Relaxed structures: I41/amd Sn(100) on P-62m Pd2Ge(11-21)

6 cells of Sn(100) on 2 of Pd2Ge(11-21), with [001] along [11-2-6]; the film is strained by +0.9% and −1.1% in the plane and +0.2% along its normal. The learned potential PET-MAD placed the film on the substrate, for up to three pairs of terminations. DFT then relaxed up to 6 Å on each side of the interface, with the rest of the substrate held and the rest of the film rigid, and the same atoms of each slab alone.

The interface (Ge30Pd60Sn48), relaxed in r2SCAN+rVV10:
138
Lattice="-6.1828 7.4033 0 -8.8649 -7.4033 0 0 0 35.84" pbc="T T F"
Ge -14.634 -0.491 7.081
Ge -7.11 -0.491 7.081
Pd -13.102 -2.326 7.292
Pd -5.578 -2.326 7.292
Pd -8.525 -5.494 7.654
Pd -11.31 -4.459 7.721
Pd -9.457 0.021 7.654
Pd -1.933 0.021 7.654
Pd -7.184 1.909 7.654
Pd -9.969 2.944 7.721
Ge -6.32 -4.522 8.081
Ge -10.808 -1.974 8.085
Ge -3.284 -1.974 8.085
Ge -4.979 2.882 8.081
Pd -8.24 -2.629 8.183
Pd -12.329 0.235 8.181
Pd -4.805 0.235 8.181
Pd -6.899 4.775 8.183
Ge -10.185 -5.805 9.463
Ge -8.844 1.598 9.463
Pd -14.781 -0.314 9.588
Pd -7.257 -0.314 9.588
Pd -5.462 -2.481 10.034
Pd -4.121 4.922 10.034
Pd -10.218 -3.353 10.079
Pd -11.257 2.05 10.074
Pd -3.733 2.05 10.074
Pd -8.877 4.05 10.079
Pd -7.862 -5.009 10.415
Pd -10.052 -0.555 10.414
Pd -2.528 -0.555 10.414
Pd -6.521 2.395 10.415
Ge -8.053 -2.356 10.709
Ge -12.629 0.1 10.707
Ge -5.105 0.1 10.707
Ge -6.711 5.048 10.709
Pd -8.876 1.619 11.95
Pd -1.352 1.619 11.95
Ge -10.48 3.539 11.894
Ge -2.956 3.539 11.894
Pd -7.071 -0.542 12.407
Pd -5.73 6.861 12.407
Pd -6.684 -3.416 12.451
Pd -11.836 -1.435 12.451
Pd -4.312 -1.435 12.451
Pd -5.343 3.987 12.451
Pd -9.497 -3.106 12.838
Pd -11.64 1.388 12.838
Pd -4.116 1.388 12.838
Pd -8.156 4.298 12.838
Ge -8.047 -5.402 13.045
Ge -2.128 -0.441 13.027
Ge -6.712 2.017 13.036
Ge -9.638 -0.443 13.057
Ge -13.466 -1.879 14.268
Ge -5.951 -1.896 14.267
Pd -10.528 3.592 14.402
Pd -3.011 3.603 14.377
Pd -10.011 -5.967 14.822
Pd -8.326 -1.455 14.941
Pd -13.447 0.538 14.922
Pd -5.97 0.525 14.867
Pd -8.702 1.402 14.871
Pd -6.98 5.97 14.863
Pd -7.171 -4.053 15.152
Pd -11.11 -1.084 15.164
Pd -3.606 -1.084 15.159
Pd -5.821 3.36 15.189
Ge -9.675 -3.46 15.45
Ge -3.75 1.507 15.427
Ge -11.228 1.479 15.472
Ge -8.324 3.937 15.453
Ge -8.9 -7.337 16.773
Pd -5.954 -1.871 16.757
Pd -13.479 -1.845 16.758
Ge -7.542 0.052 16.817
Pd -2.802 3.315 17.209
Pd -2.377 0.518 17.252
Pd -10.274 3.349 17.272
Pd -8.965 -4.915 17.375
Pd -9.927 0.533 17.435
Pd -7.602 2.439 17.382
Ge -6.63 -4.066 17.602
Ge -11.207 -1.584 17.628
Pd -5.18 0.85 17.597
Pd -7.404 5.284 17.588
Ge -3.709 -1.529 17.695
Ge -5.352 3.422 17.727
Pd -8.66 -2.07 17.904
Pd -12.808 0.791 17.851
Sn -10.414 -3.49 19.678
Sn -11.079 1.981 19.679
Sn -8.52 3.661 19.659
Sn -3.09 1.093 19.766
Sn -8.342 -5.721 19.962
Sn -12.714 -0.975 20.022
Sn -9.017 -0.302 19.986
Sn -6.438 1.09 20.012
Sn -6.901 6.287 20.049
Sn -7.075 -2.787 20.128
Sn -4.498 -1.482 20.404
Sn -4.748 3.549 20.406
Sn -7.988 2.758 22.742
Sn -10.361 -3.404 22.827
Sn -11.595 2.524 22.806
Sn -12.326 -0.916 22.945
Sn -1.152 -0.924 22.948
Sn -9.517 0.126 22.93
Sn -5.859 0.285 22.911
Sn -3.102 1.478 22.943
Sn -8.259 -5.853 22.957
Sn -7.542 -2.299 22.983
Sn -3.777 -2.359 23.086
Sn -5.327 4.112 23.15
Sn -8.744 -5.32 25.875
Sn -10.805 -2.852 25.875
Sn -7.025 -2.878 25.881
Sn -4.311 -1.619 25.875
Sn -12.866 -0.385 25.875
Sn -9.086 -0.411 25.881
Sn -6.372 0.849 25.875
Sn -2.593 0.823 25.881
Sn -11.147 2.057 25.881
Sn -8.433 3.317 25.875
Sn -4.654 3.291 25.881
Sn -6.715 5.759 25.881
Sn -8.25 -5.918 28.759
Sn -10.311 -3.45 28.759
Sn -7.511 -2.299 28.773
Sn -3.818 -2.216 28.759
Sn -12.372 -0.982 28.759
Sn -9.572 0.169 28.773
Sn -5.879 0.251 28.759
Sn -3.078 1.403 28.773
Sn -11.633 2.636 28.773
Sn -7.94 2.719 28.759
Sn -5.139 3.87 28.773
Sn -7.2 6.338 28.773

The strained slab of I41/amd Sn(100) alone (Sn48), relaxed in r2SCAN+rVV10:
48
Lattice="-6.1828 7.4033 0 -8.8649 -7.4033 0 0 0 22.4" pbc="T T F"
Sn -8.66 -5.418 6.716
Sn -10.721 -2.95 6.716
Sn -7.13 -2.747 6.746
Sn -4.229 -1.716 6.715
Sn -12.783 -0.482 6.716
Sn -9.191 -0.279 6.746
Sn -6.29 0.751 6.715
Sn -2.696 0.954 6.745
Sn -11.252 2.188 6.745
Sn -8.35 3.219 6.715
Sn -4.757 3.422 6.745
Sn -6.819 5.89 6.745
Sn -8.604 -5.484 9.629
Sn -10.665 -3.016 9.629
Sn -7.209 -2.652 9.65
Sn -4.173 -1.782 9.627
Sn -12.726 -0.548 9.628
Sn -9.27 -0.185 9.65
Sn -6.234 0.686 9.627
Sn -2.775 1.05 9.649
Sn -11.331 2.283 9.65
Sn -8.294 3.153 9.627
Sn -4.836 3.518 9.649
Sn -6.897 5.985 9.65
Sn -8.764 -5.287 12.652
Sn -10.825 -2.819 12.652
Sn -7.045 -2.845 12.656
Sn -4.332 -1.585 12.652
Sn -12.886 -0.352 12.652
Sn -9.106 -0.378 12.656
Sn -6.393 0.882 12.652
Sn -2.613 0.856 12.656
Sn -11.167 2.09 12.656
Sn -4.674 3.324 12.656
Sn -8.453 3.35 12.652
Sn -6.735 5.792 12.656
Sn -8.271 -5.885 15.536
Sn -10.332 -3.417 15.536
Sn -7.531 -2.266 15.549
Sn -3.838 -2.183 15.536
Sn -12.393 -0.949 15.536
Sn -9.592 0.202 15.549
Sn -5.899 0.285 15.536
Sn -3.099 1.436 15.549
Sn -11.653 2.67 15.549
Sn -7.96 2.752 15.536
Sn -5.16 3.903 15.549
Sn -7.221 6.371 15.549
